Relaxed structures from a DFT study of these cases:
- the reaction Co(CO)* + CO(g) → Co(CO)2* at the added Co atom (originally bonded to 3 Co) on Co(0001) with an adatom
- the etch reaction Co(s) + 2 CO(g) → Co(CO)2(g) of bulk Co (P63/mmc)
- the reaction Co* + 2 CO(g) → Co(CO)2(g) at the added Co atom (originally bonded to 3 Co) on Co(0001) with an adatom
- the added Co atom (originally bonded to 3 Co) carrying 2 CO on Co(0001) with an adatom
- the reaction Co(CO)2* → Co(CO)2(g) at the added Co atom (originally bonded to 3 Co) on Co(0001) with an adatom
- the added Co atom (originally bonded to 3 Co) carrying 1 CO on Co(0001) with an adatom

They can include metastable forms and reference structures, such as a clean host or a free molecule. Learned potentials proposed many of the starting structures, and made any amorphous part.

A slab (2 C, 76 Co and 2 O atoms, net moment 132.8 μB), relaxed in r2SCAN+rVV10 with the first 25 atoms held:
80
Lattice="12.3167 0 0 6.1583 10.6666 0 0 0 25" pbc="T T F"
Co 0 0 6
Co 2.463 0 6
Co 4.927 0 6
Co 7.39 0 6
Co 9.853 0 6
Co 1.232 2.133 6
Co 3.695 2.133 6
Co 6.158 2.133 6
Co 8.622 2.133 6
Co 11.085 2.133 6
Co 2.463 4.267 6
Co 4.927 4.267 6
Co 7.39 4.267 6
Co 9.853 4.267 6
Co 12.317 4.267 6
Co 3.695 6.4 6
Co 6.158 6.4 6
Co 8.622 6.4 6
Co 11.085 6.4 6
Co 13.548 6.4 6
Co 4.927 8.533 6
Co 7.39 8.533 6
Co 9.853 8.533 6
Co 12.317 8.533 6
Co 14.78 8.533 6
Co 2.468 1.426 7.926
Co 9.849 1.407 7.934
Co 12.327 1.408 7.947
Co 11.049 3.544 7.946
Co 3.685 3.562 7.95
Co 8.623 3.568 7.93
Co 13.556 3.56 7.935
Co 4.926 5.693 7.928
Co 7.414 5.721 7.948
Co 12.326 5.684 7.947
Co 6.147 7.818 7.95
Co 8.626 7.837 7.929
Co 13.553 7.822 7.892
Co 16.01 7.804 7.949
Co 17.264 9.964 7.949
Co 4.946 1.42 7.951
Co 7.396 1.42 7.952
Co 6.18 3.567 7.958
Co 9.879 5.704 7.989
Co 14.809 5.674 7.99
Co 11.102 7.807 7.961
Co 7.386 9.966 7.961
Co 9.876 9.98 7.95
Co 12.347 9.975 7.965
Co 14.78 9.968 7.959
Co 2.453 0.002 9.908
Co 9.849 0.005 9.92
Co 1.243 2.13 9.903
Co 6.143 2.124 9.916
Co 8.613 2.147 9.894
Co 11.085 2.105 9.904
Co 3.685 2.152 9.907
Co 12.296 4.185 9.932
Co 4.913 4.269 9.903
Co 7.383 4.288 9.911
Co 6.149 6.395 9.92
Co 8.626 6.395 9.924
Co 13.568 6.509 9.929
Co 7.395 8.532 9.902
Co 9.871 8.516 9.901
Co 17.245 8.548 9.916
Co 12.309 8.564 9.932
Co 14.794 8.568 9.905
Co 11.084 10.651 9.934
Co 0.004 0 9.983
Co 7.378 0.022 9.968
Co 9.804 4.267 10.029
Co 3.746 6.422 10.042
Co 14.731 4.309 10.082
Co 11.118 6.376 10.085
C 10.96 4.833 11.372
C 14.893 5.826 11.368
Co 12.919 5.337 11.845
O 11.166 4.838 12.597
O 14.676 5.851 12.591

A slab (2 C, 76 Co and 2 O atoms, net moment 132.9 μB), relaxed in r2SCAN+rVV10 with the first 25 atoms held:
80
Lattice="12.3167 0 0 6.1583 10.6666 0 0 0 25" pbc="T T F"
Co 0 0 6
Co 2.463 0 6
Co 4.927 0 6
Co 7.39 0 6
Co 9.853 0 6
Co 1.232 2.133 6
Co 3.695 2.133 6
Co 6.158 2.133 6
Co 8.622 2.133 6
Co 11.085 2.133 6
Co 2.463 4.267 6
Co 4.927 4.267 6
Co 7.39 4.267 6
Co 9.853 4.267 6
Co 12.317 4.267 6
Co 3.695 6.4 6
Co 6.158 6.4 6
Co 8.622 6.4 6
Co 11.085 6.4 6
Co 13.548 6.4 6
Co 4.927 8.533 6
Co 7.39 8.533 6
Co 9.853 8.533 6
Co 12.317 8.533 6
Co 14.78 8.533 6
Co 7.378 1.395 7.927
Co 12.291 1.408 7.932
Co 6.173 3.542 7.939
Co 8.6 3.523 7.938
Co 11.09 3.533 7.939
Co 13.532 3.53 7.945
Co 14.78 5.644 7.948
Co 4.942 5.687 7.932
Co 9.866 5.674 7.94
Co 6.143 7.812 7.938
Co 11.084 7.821 7.885
Co 14.774 9.916 7.938
Co 2.461 1.394 7.952
Co 4.916 1.389 7.955
Co 9.853 1.373 7.95
Co 3.704 3.547 7.95
Co 7.416 5.678 7.988
Co 12.336 5.652 7.97
Co 8.636 7.791 7.968
Co 13.524 7.782 7.952
Co 16.002 7.782 7.965
Co 7.362 9.934 7.951
Co 17.221 9.899 7.951
Co 9.86 9.956 7.957
Co 12.291 9.959 7.966
Co 2.465 0.005 9.917
Co 7.399 0.026 9.91
Co 9.883 0.04 9.934
Co 12.317 0.055 9.901
Co 3.693 2.148 9.904
Co 8.609 2.134 9.908
Co 6.14 2.16 9.906
Co 13.535 2.194 9.906
Co 9.824 4.217 9.925
Co 4.923 4.306 9.901
Co 14.769 4.292 9.931
Co 6.17 6.434 9.922
Co 16.026 6.442 9.938
Co 11.113 6.533 9.916
Co 7.42 8.52 9.919
Co 4.97 8.58 9.948
Co 9.862 8.587 9.929
Co 12.343 8.594 9.91
Co 14.813 8.566 9.918
Co 4.93 0.039 10
Co 11.089 2.183 9.951
Co 7.345 4.286 10.036
Co 13.632 6.45 10.033
Co 12.273 4.344 10.062
Co 8.658 6.401 10.09
C 8.518 4.849 11.373
C 12.451 5.841 11.351
Co 10.476 5.359 11.839
O 8.72 4.858 12.599
O 12.236 5.873 12.575

A slab (2 C, 76 Co and 2 O atoms, net moment 133 μB), relaxed in r2SCAN+rVV10 with the first 25 atoms held:
80
Lattice="12.3167 0 0 6.1583 10.6666 0 0 0 25" pbc="T T F"
Co 0 0 6
Co 2.463 0 6
Co 4.927 0 6
Co 7.39 0 6
Co 9.853 0 6
Co 1.232 2.133 6
Co 3.695 2.133 6
Co 6.158 2.133 6
Co 8.622 2.133 6
Co 11.085 2.133 6
Co 2.463 4.267 6
Co 4.927 4.267 6
Co 7.39 4.267 6
Co 9.853 4.267 6
Co 12.317 4.267 6
Co 3.695 6.4 6
Co 6.158 6.4 6
Co 8.622 6.4 6
Co 11.085 6.4 6
Co 13.548 6.4 6
Co 4.927 8.533 6
Co 7.39 8.533 6
Co 9.853 8.533 6
Co 12.317 8.533 6
Co 14.78 8.533 6
Co 7.38 1.431 7.947
Co 12.305 1.433 7.941
Co 8.602 3.544 7.914
Co 13.533 3.57 7.941
Co 4.944 5.694 7.932
Co 9.855 5.69 7.912
Co 12.322 5.684 7.895
Co 14.788 5.699 7.938
Co 8.664 7.827 7.934
Co 9.872 9.944 7.939
Co 12.334 9.946 7.938
Co 14.801 9.946 7.934
Co 17.276 9.962 7.932
Co 2.475 1.442 7.951
Co 4.917 1.415 7.956
Co 9.87 1.43 7.955
Co 3.698 3.591 7.954
Co 6.162 3.558 7.975
Co 11.077 3.55 7.998
Co 7.391 5.651 7.965
Co 6.205 7.824 7.958
Co 11.11 7.831 7.991
Co 13.55 7.84 7.954
Co 16.057 7.856 7.959
Co 7.433 9.965 7.958
Co 9.821 0.008 9.908
Co 12.289 0.015 9.927
Co 3.696 2.147 9.917
Co 6.141 2.145 9.926
Co 8.601 2.135 9.909
Co 13.539 2.125 9.9
Co 2.446 4.234 9.924
Co 4.939 4.256 9.933
Co 9.777 4.268 9.945
Co 6.127 6.409 9.934
Co 8.544 6.413 9.941
Co 11.094 6.365 9.913
Co 13.527 6.376 9.888
Co 15.997 6.39 9.899
Co 7.368 8.535 9.933
Co 14.732 8.491 9.948
Co 17.222 8.553 9.93
Co 13.532 10.636 9.9
Co 8.606 10.658 9.925
Co 11.065 10.653 9.904
Co 12.312 4.235 10.012
Co 7.376 4.276 10.031
Co 9.817 8.533 10.043
Co 11.074 2.149 10.116
Co 12.274 8.524 10.106
C 10.944 3.665 11.328
C 11.07 7.688 11.325
Co 9.797 5.724 11.841
O 10.861 4.013 12.5
O 10.854 7.371 12.498

A slab (2 C, 76 Co and 2 O atoms, net moment 132 μB), relaxed in r2SCAN+rVV10 with the first 25 atoms held:
80
Lattice="12.3167 0 0 6.1583 10.6666 0 0 0 25" pbc="T T F"
Co 0 0 6
Co 2.463 0 6
Co 4.927 0 6
Co 7.39 0 6
Co 9.853 0 6
Co 1.232 2.133 6
Co 3.695 2.133 6
Co 6.158 2.133 6
Co 8.622 2.133 6
Co 11.085 2.133 6
Co 2.463 4.267 6
Co 4.927 4.267 6
Co 7.39 4.267 6
Co 9.853 4.267 6
Co 12.317 4.267 6
Co 3.695 6.4 6
Co 6.158 6.4 6
Co 8.622 6.4 6
Co 11.085 6.4 6
Co 13.548 6.4 6
Co 4.927 8.533 6
Co 7.39 8.533 6
Co 9.853 8.533 6
Co 12.317 8.533 6
Co 14.78 8.533 6
Co 7.402 1.435 7.947
Co 12.312 1.423 7.92
Co 8.591 3.572 7.923
Co 4.928 5.688 7.945
Co 12.32 5.692 7.926
Co 14.774 5.685 7.938
Co 6.143 7.835 7.933
Co 16.01 7.826 7.946
Co 7.38 9.968 7.945
Co 12.32 9.958 7.943
Co 2.439 1.429 7.952
Co 4.912 1.425 7.953
Co 9.857 1.434 7.953
Co 3.681 3.58 7.957
Co 6.159 3.57 7.953
Co 11.1 3.575 7.96
Co 13.526 3.582 7.977
Co 7.4 5.701 7.967
Co 9.855 5.683 7.961
Co 8.617 7.827 7.967
Co 13.542 7.839 7.958
Co 11.087 7.865 7.955
Co 9.838 9.949 7.951
Co 14.77 9.974 7.956
Co 17.236 9.991 7.963
Co 3.676 2.137 9.906
Co 6.166 2.138 9.896
Co 8.62 2.101 9.913
Co 11.095 2.107 9.922
Co 13.526 2.143 9.919
Co 9.821 4.169 9.917
Co 14.761 4.243 9.942
Co 4.938 4.266 9.919
Co 3.685 6.381 9.89
Co 6.188 6.383 9.897
Co 11.146 6.436 9.885
Co 13.558 6.379 9.95
Co 4.938 8.526 9.894
Co 7.41 8.521 9.898
Co 14.76 8.52 9.906
Co 11.089 10.65 9.901
Co 16.001 10.627 9.933
Co 6.188 10.664 9.916
Co 8.633 10.652 9.925
Co 13.527 10.658 9.936
Co 7.408 4.261 9.953
Co 12.34 8.546 9.984
Co 12.277 4.286 10.075
Co 8.668 6.367 10.058
Co 9.858 8.536 10.052
C 10.017 7.118 11.343
Co 10.733 5.148 11.831
O 10.071 6.95 12.563
C 11.313 3.958 13.019
O 11.719 3.148 13.717

A molecule (2 C, 1 Co and 2 O atoms, net moment 1 μB), relaxed in r2SCAN+rVV10:
5
pbc="F F F"
Co -0.422 -0.063 0.246
C 0.122 1.545 0.73
O 0.553 2.576 0.987
C -0.23 -1.561 -0.667
O -0.022 -2.497 -1.296

A molecule (2 C, 1 Co and 2 O atoms, net moment 1 μB), relaxed in r2SCAN+rVV10:
5
pbc="F F F"
Co 0 -0.007 0.024
C -1.207 1.245 0.375
O -1.984 2.052 0.6
C 1.207 -1.246 -0.372
O 1.985 -2.044 -0.628
